Relaxed structures from a DFT study of Cd on B's site at the coherent twin boundary on (111) in BP (F-43m); a rotation twin

They can include metastable forms, forms that only their symmetry keeps from distorting, and reference structures, such as a clean host or a free molecule. Many lattices were held, and may come from another functional. Learned potentials proposed many of the starting structures, and made any amorphous part.

A periodic cell with the fault and a point defect at one site (167 B, 1 Cd and 168 P atoms, charge -1), relaxed in r2SCAN:
336
Lattice="9.6139 -5.5506 0 0 11.1011 0 0 0 36.678" pbc="T T T"
P 4.802 -2.772 1.94
P 8.009 -2.776 1.942
P 3.204 0.003 1.943
P 6.409 0.001 1.942
P 1.604 2.774 1.943
P 4.811 2.778 1.94
P 8.013 2.775 1.943
P -0.001 5.546 1.94
P 3.204 5.551 1.942
P 6.409 5.554 1.942
P 1.599 8.325 1.943
P 0 0 2.29
B 6.405 -3.698 2.599
B 4.805 -0.922 2.601
B 8.01 -0.927 2.601
B 3.208 1.853 2.599
B 6.411 1.851 2.601
B 1.603 4.624 2.601
B 4.808 4.628 2.601
B 0 7.397 2.599
B 3.202 7.402 2.601
B 1.635 -0.944 2.675
B 0 1.889 2.675
B 7.978 4.607 2.675
P 6.408 -3.699 4.565
P 1.636 -0.944 4.611
P 4.808 -0.927 4.57
P 8.012 -0.922 4.57
P -0.001 1.891 4.611
P 3.205 1.852 4.565
P 6.406 1.851 4.57
P 1.6 4.629 4.57
P 4.805 4.624 4.57
P 7.977 4.606 4.611
P -0.001 7.4 4.565
P 3.207 7.401 4.57
B 8.007 -4.622 5.231
B 6.411 -1.849 5.223
B 1.606 0.928 5.231
B 4.806 0.924 5.223
B 8.01 0.927 5.223
B 3.202 3.702 5.223
B 1.603 6.478 5.223
B 4.807 6.475 5.223
B 0 9.247 5.231
B 3.224 -1.861 5.258
B 0 3.724 5.258
B 6.389 3.69 5.258
P 8.008 -4.623 7.188
P 3.217 -1.857 7.203
P 6.41 -1.85 7.186
P 1.604 0.928 7.188
P 4.805 0.925 7.185
P 8.011 0.927 7.185
P -0.001 3.716 7.203
P 3.203 3.701 7.185
P 6.396 3.694 7.203
P 1.602 6.478 7.185
P 4.807 6.476 7.185
P -0.001 9.249 7.188
B 8.012 -2.771 7.845
B -0.001 0.001 7.84
B 3.206 -0.001 7.845
B 6.409 0.001 7.841
B 1.601 2.779 7.845
B 8.008 2.775 7.845
B 6.406 5.549 7.845
B 3.204 5.552 7.841
B 1.605 8.326 7.845
B 4.814 -2.779 7.853
B 4.799 2.772 7.853
B -0.001 5.56 7.853
P 4.81 -2.777 9.831
P 8.011 -2.773 9.827
P 0 0.001 9.824
P 3.205 0.001 9.827
P 6.409 0.001 9.825
P 1.602 2.777 9.827
P 4.803 2.774 9.831
P 8.01 2.775 9.827
P 0 5.556 9.831
P 3.204 5.551 9.825
P 6.408 5.551 9.827
P 1.603 8.326 9.827
B 8.011 -4.625 10.485
B 3.206 -1.85 10.486
B 6.41 -1.849 10.488
B 1.602 0.926 10.485
B 4.806 0.925 10.488
B 8.01 0.927 10.488
B -0.001 3.703 10.486
B 3.203 3.702 10.488
B 6.407 3.7 10.486
B 1.603 6.477 10.488
B 4.807 6.475 10.488
B -0.001 9.252 10.485
P 8.011 -4.625 12.44
P 3.205 -1.85 12.442
P 6.41 -1.849 12.442
P 1.602 0.926 12.44
P 4.807 0.925 12.442
P 8.01 0.926 12.442
P 0 3.702 12.442
P 3.204 3.702 12.442
P 6.409 3.701 12.441
P 1.603 6.477 12.442
P 4.807 6.476 12.442
P 0 9.252 12.44
B 6.409 -3.7 13.094
B 1.602 -0.924 13.094
B 4.807 -0.925 13.095
B 8.011 -0.924 13.095
B 0 1.851 13.094
B 3.204 1.851 13.094
B 6.408 1.851 13.095
B 1.602 4.627 13.095
B 4.806 4.626 13.095
B 8.011 4.626 13.094
B 0 7.402 13.094
B 3.205 7.401 13.095
P 6.409 -3.7 15.053
P 1.602 -0.924 15.052
P 4.807 -0.925 15.053
P 8.011 -0.924 15.053
P 0 1.851 15.052
P 3.204 1.851 15.053
P 6.409 1.851 15.053
P 1.602 4.626 15.053
P 4.807 4.626 15.053
P 8.011 4.626 15.052
P 0 7.402 15.053
P 3.204 7.402 15.053
B 4.807 -2.775 15.706
B 8.011 -2.775 15.706
B 0 0.001 15.705
B 3.204 0.001 15.706
B 6.409 0.001 15.706
B 1.602 2.776 15.706
B 4.806 2.776 15.706
B 8.011 2.776 15.706
B 0 5.552 15.706
B 3.204 5.551 15.706
B 6.409 5.551 15.705
B 1.602 8.327 15.706
P 4.807 -2.775 17.664
P 8.011 -2.775 17.664
P 0 0.001 17.664
P 3.204 0.001 17.664
P 6.409 0.001 17.664
P 1.602 2.776 17.664
P 4.807 2.776 17.664
P 8.011 2.776 17.664
P 0 5.551 17.664
P 3.204 5.551 17.664
P 6.409 5.551 17.664
P 1.602 8.327 17.664
B 8.011 -4.625 18.317
B 3.204 -1.85 18.317
B 6.409 -1.85 18.317
B 1.602 0.926 18.317
B 4.807 0.926 18.317
B 8.011 0.926 18.317
B 0 3.701 18.317
B 3.204 3.701 18.317
B 6.409 3.701 18.317
B 1.602 6.476 18.317
B 4.806 6.476 18.317
B 0 9.252 18.317
P 8.011 -4.625 20.276
P 3.204 -1.85 20.276
P 6.409 -1.85 20.276
P 1.602 0.926 20.276
P 4.807 0.926 20.276
P 8.012 0.925 20.276
P 0 3.701 20.276
P 3.205 3.701 20.276
P 6.409 3.701 20.276
P 1.602 6.476 20.276
P 4.807 6.476 20.276
P 0 9.251 20.276
B 6.409 -3.7 20.927
B 1.602 -0.925 20.928
B 4.807 -0.925 20.928
B 8.011 -0.925 20.928
B 0 1.85 20.928
B 3.205 1.851 20.927
B 6.409 1.851 20.928
B 1.602 4.626 20.928
B 4.807 4.626 20.928
B 8.012 4.626 20.928
B 0 7.401 20.928
B 3.204 7.401 20.928
P 6.409 -3.7 22.886
P 1.602 -0.925 22.887
P 4.807 -0.925 22.887
P 8.012 -0.925 22.887
P 0 1.85 22.887
P 3.205 1.85 22.886
P 6.41 1.85 22.887
P 1.603 4.625 22.887
P 4.807 4.626 22.887
P 8.012 4.626 22.887
P 0 7.4 22.886
P 3.205 7.401 22.887
B 4.807 -2.775 23.539
B 8.011 -2.776 23.538
B 0 0 23.539
B 3.205 0.001 23.538
B 6.409 0 23.539
B 1.603 2.775 23.538
B 4.807 2.775 23.539
B 8.012 2.775 23.538
B 0 5.55 23.539
B 3.205 5.551 23.539
B 6.41 5.551 23.538
B 1.602 8.326 23.538
P 4.807 -2.775 25.497
P 8.011 -2.776 25.496
P 0 0 25.498
P 3.205 0.001 25.496
P 6.41 0 25.497
P 1.603 2.774 25.496
P 4.808 2.775 25.497
P 8.013 2.775 25.496
P 0 5.55 25.497
P 3.205 5.55 25.497
P 6.41 5.551 25.496
P 1.602 8.326 25.496
B 6.409 -1.85 26.15
B 3.203 -1.849 26.146
B 4.808 0.925 26.15
B 8.011 0.925 26.15
B 0 3.698 26.146
B 3.205 3.701 26.15
B 6.412 3.701 26.146
B 1.603 6.475 26.15
B 4.807 6.475 26.15
B 8.012 -4.626 26.151
B 1.602 0.925 26.151
B 0 9.251 26.151
P 8.012 -4.626 28.136
P 3.201 -1.848 28.127
P 6.408 -1.85 28.133
P 1.603 0.925 28.136
P 4.808 0.926 28.133
P 8.012 0.923 28.133
P 0 3.696 28.127
P 3.207 3.701 28.133
P 6.413 3.702 28.127
P 1.602 6.474 28.133
P 4.806 6.477 28.133
P 0 9.251 28.136
B 4.799 -2.771 28.781
B 8.012 -2.775 28.789
B 0 0 28.796
B 3.205 0 28.789
B 6.409 0 28.792
B 1.603 2.776 28.789
B 4.816 2.78 28.781
B 8.012 2.775 28.789
B 0 5.541 28.781
B 3.205 5.55 28.792
B 6.409 5.55 28.789
B 1.603 8.325 28.789
P 4.794 -2.768 30.734
P 8.007 -2.775 30.748
P 3.207 0.003 30.748
P 1.607 2.775 30.748
P 4.82 2.782 30.734
P 8.014 2.771 30.748
P 0 5.535 30.734
P 6.407 5.554 30.748
P 1.6 8.322 30.748
P 0 0 30.758
P 6.409 0 30.752
P 3.205 5.55 30.752
B 6.386 -3.687 31.373
B 1.605 -0.926 31.407
B 4.805 -0.923 31.402
B 8.011 -0.929 31.402
B 0 1.852 31.407
B 3.229 1.864 31.373
B 6.413 1.851 31.402
B 1.603 4.622 31.402
B 4.81 4.628 31.402
B 8.01 4.624 31.407
B 0 7.373 31.373
B 3.202 7.402 31.402
P 6.383 -3.685 33.319
P 3.231 1.865 33.319
P 0 7.371 33.32
P 1.604 -0.926 33.372
P 4.805 -0.921 33.369
P 8.009 -0.929 33.369
P 6.414 1.85 33.369
P 0 1.852 33.372
P 1.605 4.622 33.369
P 4.809 4.629 33.369
P 8.01 4.625 33.372
P 3.2 7.4 33.369
B 7.962 -4.597 33.965
B 3.205 -1.85 34.026
B 6.402 -1.846 34.021
B 4.814 0.929 34.021
B 8.012 0.917 34.021
B 1.652 0.954 33.965
B 0 3.701 34.026
B 3.212 3.704 34.021
B 6.409 3.7 34.026
B 1.602 6.468 34.021
B 4.8 6.48 34.021
B 0 9.193 33.965
P 7.739 -4.468 35.878
P 1.875 1.083 35.878
P 0 8.936 35.878
P 3.2 -1.847 35.994
P 6.38 -1.811 35.999
P 4.855 0.932 35.999
P 7.992 0.88 35.999
P 0 3.696 35.994
P 3.234 3.739 35.999
P 6.413 3.703 35.994
P 1.621 6.431 35.999
P 4.758 6.482 35.999
B 4.798 -2.77 36.648
B 7.962 -2.715 36.642
B 3.282 0.013 36.642
B 6.409 0 36.648
B 7.984 2.702 36.642
B 1.652 2.836 36.642
B 4.815 2.78 36.648
B 0 5.541 36.648
B 3.205 5.551 36.648
B 6.332 5.564 36.642
B 1.63 8.253 36.642
Cd 0 0 36.663
